Relaxed structures: P-31m BaSb2O6(10-11) on P-43m Cu3VS4(110)

2 cells of BaSb2O6(10-11) on 2 of Cu3VS4(110), with [1-210] along [001]; the film is strained by +2.5% and +0.5% in the plane and −1.1% along its normal. The learned potential PET-MAD placed the film on the substrate, for up to three pairs of terminations. DFT then relaxed up to 6 Å on each side of the interface, with the rest of the substrate held and the rest of the film rigid, and the same atoms of each slab alone.

The interface (12 Ba, 36 Cu, 72 O, 48 S, 24 Sb and 12 V atoms), relaxed in r2SCAN+rVV10:
204
Lattice="5.3421 0 0 0 15.1098 0 0 0 57.6" pbc="T T F"
S 3.956 0.12 6.715
S 3.956 7.675 6.715
Cu 2.902 1.986 7.077
Cu 2.902 9.541 7.077
Cu 0 0.023 8.525
S 1.426 5.793 8.487
V 2.669 7.538 8.521
Cu 0 7.578 8.525
S 1.426 13.347 8.487
V 2.669 15.093 8.521
S 1.362 1.861 8.609
S 1.362 9.416 8.609
S 3.94 7.523 10.326
S 3.94 15.078 10.326
Cu 2.628 5.657 10.415
Cu 2.628 13.212 10.415
Cu 2.695 1.869 10.453
S 3.943 3.78 10.531
Cu 2.695 9.424 10.453
S 3.943 11.335 10.531
S 1.397 1.975 12.329
Cu 0 3.778 12.329
V 2.671 3.778 12.329
S 1.397 5.58 12.329
S 1.397 9.53 12.329
Cu 0 11.332 12.329
V 2.671 11.332 12.329
S 1.397 13.134 12.329
S 3.945 3.778 14.132
S 3.945 11.332 14.132
Cu 2.671 1.889 14.218
Cu 2.671 5.666 14.218
Cu 2.671 9.444 14.218
Cu 2.671 13.221 14.218
S 3.945 0 14.305
S 3.945 7.555 14.305
Cu 0 0 16.107
V 2.671 0 16.107
S 1.397 1.802 16.107
S 1.397 5.753 16.107
Cu 0 7.555 16.107
V 2.671 7.555 16.107
S 1.397 9.357 16.107
S 1.397 13.308 16.107
S 3.945 0 17.909
S 3.945 7.555 17.909
Cu 2.671 1.889 17.996
Cu 2.671 5.666 17.996
Cu 2.671 9.444 17.996
Cu 2.671 13.221 17.996
S 3.945 3.778 18.082
S 3.945 11.332 18.082
S 1.397 1.975 19.884
Cu 0 3.778 19.884
V 2.671 3.778 19.884
S 1.397 5.58 19.884
S 1.397 9.53 19.884
Cu 0 11.332 19.884
V 2.671 11.332 19.884
S 1.397 13.134 19.884
S 3.945 3.778 21.686
S 3.945 11.332 21.686
Cu 2.671 1.889 21.773
Cu 2.671 5.666 21.773
Cu 2.671 9.444 21.773
Cu 2.671 13.221 21.773
S 3.945 0 21.86
S 3.945 7.555 21.86
S 1.376 9.321 23.643
S 1.37 13.329 23.62
V 2.666 0.009 23.651
Cu 5.34 0.03 23.655
S 1.412 1.824 23.671
S 1.435 5.722 23.719
Cu 0.004 7.51 23.665
V 2.678 7.542 23.675
S 3.942 15.088 25.448
Cu 2.721 1.907 25.539
S 3.95 7.58 25.475
Cu 2.632 13.224 25.494
Cu 2.755 5.647 25.621
Cu 2.57 9.41 25.573
S 3.83 11.307 25.587
S 4.065 3.769 25.671
S 1.217 13.16 27.278
Cu 0.186 3.757 27.448
Cu 5.211 11.329 27.374
V 2.525 11.354 27.371
S 1.549 1.95 27.474
V 2.846 3.674 27.512
S 1.31 9.569 27.454
S 1.649 5.572 27.655
S 4.163 3.514 29.245
Cu 3.21 5.525 29.221
S 3.771 11.489 29.164
Cu 2.173 13.057 29.249
O 4.061 6.348 30.692
O 1.533 13.71 30.907
O 2.725 1.288 30.966
O 5.291 8.972 30.984
Sb 1.154 0.308 31.635
Sb 3.708 7.969 31.587
O 0.124 2.011 31.755
Ba 0.839 4.683 31.825
O 2.674 9.632 31.789
Ba 3.767 12.295 32.124
O 2.009 7.221 32.363
O 4.802 14.777 32.473
Sb 3.771 1.394 32.629
Sb 1.007 8.931 32.636
O 3.109 3.254 33.038
O 0.379 10.775 33.113
O 4.747 7.84 33.238
O 2.187 0.312 33.29
O 5.328 4.389 34.435
O 4.357 1.568 34.516
O 1.62 9.061 34.531
O 2.628 11.919 34.465
Sb 3.672 3.385 34.965
Sb 0.99 10.898 34.999
O 2.65 5.064 35.298
O 5.303 12.6 35.269
Ba 0.978 0.084 35.622
Ba 3.65 7.623 35.624
O 2.032 2.645 35.848
O 4.692 10.189 35.893
Sb 0.995 4.331 36.168
Sb 3.666 11.886 36.168
O 0.378 6.185 36.641
O 3.049 13.74 36.641
O 4.699 3.301 36.691
O 2.028 10.856 36.691
O 2.626 7.326 38.017
O 5.297 14.881 38.017
O 1.607 4.443 38.066
O 4.278 11.998 38.066
Sb 0.989 6.295 38.539
Sb 3.66 13.85 38.539
O 2.639 0.443 38.837
O 5.31 7.998 38.837
Ba 3.662 3.005 39.129
Ba 0.991 10.559 39.129
O 4.687 5.571 39.425
O 2.016 13.126 39.425
Sb 3.666 7.275 39.722
Sb 0.995 14.83 39.722
O 0.378 1.574 40.195
O 2.028 6.246 40.245
O 3.049 9.129 40.195
O 4.699 13.8 40.245
O 2.626 2.716 41.571
O 4.278 7.387 41.62
O 5.297 10.271 41.571
O 1.607 14.942 41.62
Sb 0.989 1.684 42.092
Sb 3.66 9.239 42.092
O 5.31 3.388 42.391
O 2.639 10.943 42.391
Ba 0.991 5.949 42.683
Ba 3.662 13.504 42.683
O 4.687 0.96 42.979
O 2.016 8.515 42.979
Sb 3.666 2.664 43.276
Sb 0.995 10.219 43.276
O 3.049 4.518 43.749
O 0.378 12.073 43.749
O 2.028 1.635 43.798
O 4.699 9.19 43.798
O 5.297 5.66 45.124
O 2.626 13.215 45.124
O 4.278 2.777 45.173
O 1.607 10.332 45.173
Sb 3.66 4.628 45.646
Sb 0.989 12.183 45.646
O 2.639 6.332 45.945
O 5.31 13.887 45.945
Ba 1.025 1.331 46.187
Ba 3.696 8.886 46.187
O 2.011 3.915 46.542
O 4.683 11.47 46.542
Sb 0.991 5.61 46.847
Sb 3.662 13.165 46.847
O 0.303 7.418 47.306
O 2.974 14.973 47.306
O 4.681 4.586 47.373
O 2.01 12.141 47.373
O 5.204 1.075 48.491
O 2.533 8.63 48.491
O 1.572 5.747 48.77
O 4.243 13.302 48.77
Sb 3.607 0.057 49.198
Sb 0.935 7.612 49.198
O 2.62 1.806 49.308
O 5.291 9.361 49.308
Ba 3.722 4.248 49.809
Ba 1.051 11.803 49.809
O 4.594 7.045 50.136
O 1.923 14.599 50.136
Sb 0.889 1.216 50.152
Sb 3.56 8.771 50.152
O 0.537 2.926 50.819
O 3.208 10.481 50.819
O 4.674 0.187 50.855
O 2.002 7.742 50.855

The strained slab of P-31m BaSb2O6(10-11) alone (12 Ba, 72 O and 24 Sb atoms), relaxed in r2SCAN+rVV10:
108
Lattice="5.3421 0 0 0 15.1098 0 0 0 33.6" pbc="T T F"
O 2.649 1.228 6.875
O 4.124 6.053 6.91
O 5.32 8.783 6.875
O 1.453 13.608 6.91
Sb 1.096 0.2 7.578
O 0.053 1.917 7.576
Sb 3.768 7.755 7.578
O 2.724 9.472 7.576
Ba 0.945 4.695 7.899
Ba 3.616 12.25 7.899
O 2.037 7.162 8.415
O 4.708 14.717 8.415
Sb 3.721 1.347 8.522
Sb 1.05 8.902 8.522
O 3.09 3.215 8.941
O 0.419 10.77 8.941
O 2.122 0.337 9.233
O 4.793 7.892 9.233
O 5.311 4.373 10.339
O 2.64 11.928 10.339
O 4.353 1.551 10.404
O 1.682 9.106 10.404
Sb 3.661 3.354 10.862
Sb 0.99 10.909 10.862
O 2.634 5.042 11.165
O 5.306 12.596 11.165
Ba 0.949 0.068 11.529
Ba 3.62 7.622 11.529
O 2.023 2.632 11.758
O 4.694 10.187 11.758
Sb 0.989 4.323 12.061
Sb 3.66 11.878 12.061
O 0.372 6.177 12.534
O 3.043 13.732 12.534
O 4.694 3.294 12.583
O 2.023 10.848 12.583
O 2.62 7.319 13.909
O 5.291 14.873 13.909
O 1.601 4.435 13.958
O 4.272 11.99 13.958
Sb 0.983 6.287 14.431
Sb 3.654 13.842 14.431
O 2.633 0.436 14.73
O 5.304 7.991 14.73
Ba 3.656 2.997 15.022
Ba 0.985 10.552 15.022
O 4.681 5.563 15.317
O 2.01 13.118 15.317
Sb 3.66 7.267 15.614
Sb 0.989 14.822 15.614
O 0.372 1.566 16.087
O 2.023 6.238 16.137
O 3.043 9.121 16.087
O 4.694 13.793 16.137
O 2.62 2.708 17.463
O 4.272 7.38 17.512
O 5.291 10.263 17.463
O 1.601 14.934 17.512
Sb 0.983 1.676 17.985
Sb 3.654 9.231 17.985
O 5.304 3.38 18.284
O 2.633 10.935 18.284
Ba 0.985 5.941 18.575
Ba 3.656 13.496 18.575
O 4.681 0.952 18.871
O 2.01 8.507 18.871
Sb 3.66 2.657 19.168
Sb 0.989 10.211 19.168
O 3.043 4.511 19.641
O 0.372 12.066 19.641
O 2.023 1.627 19.691
O 4.694 9.182 19.691
O 5.291 5.652 21.017
O 2.62 13.207 21.017
O 4.272 2.769 21.066
O 1.601 10.324 21.066
Sb 3.654 4.621 21.539
Sb 0.983 12.175 21.539
O 2.633 6.324 21.837
O 5.304 13.879 21.837
Ba 1.019 1.324 22.08
Ba 3.69 8.879 22.08
O 2.006 3.907 22.434
O 4.677 11.462 22.434
Sb 0.986 5.603 22.74
Sb 3.657 13.158 22.74
O 0.297 7.41 23.198
O 2.968 14.965 23.198
O 4.675 4.578 23.265
O 2.004 12.133 23.265
O 5.198 1.068 24.384
O 2.527 8.623 24.384
O 1.566 5.739 24.662
O 4.237 13.294 24.662
Sb 3.601 0.049 25.091
Sb 0.93 7.604 25.091
O 2.614 1.798 25.201
O 5.285 9.353 25.201
Ba 3.716 4.24 25.702
Ba 1.045 11.795 25.702
Sb 0.883 1.208 26.045
O 4.589 7.037 26.029
Sb 3.555 8.763 26.045
O 1.918 14.592 26.029
O 4.668 0.179 26.747
O 0.531 2.919 26.711
O 1.997 7.734 26.747
O 3.202 10.474 26.711
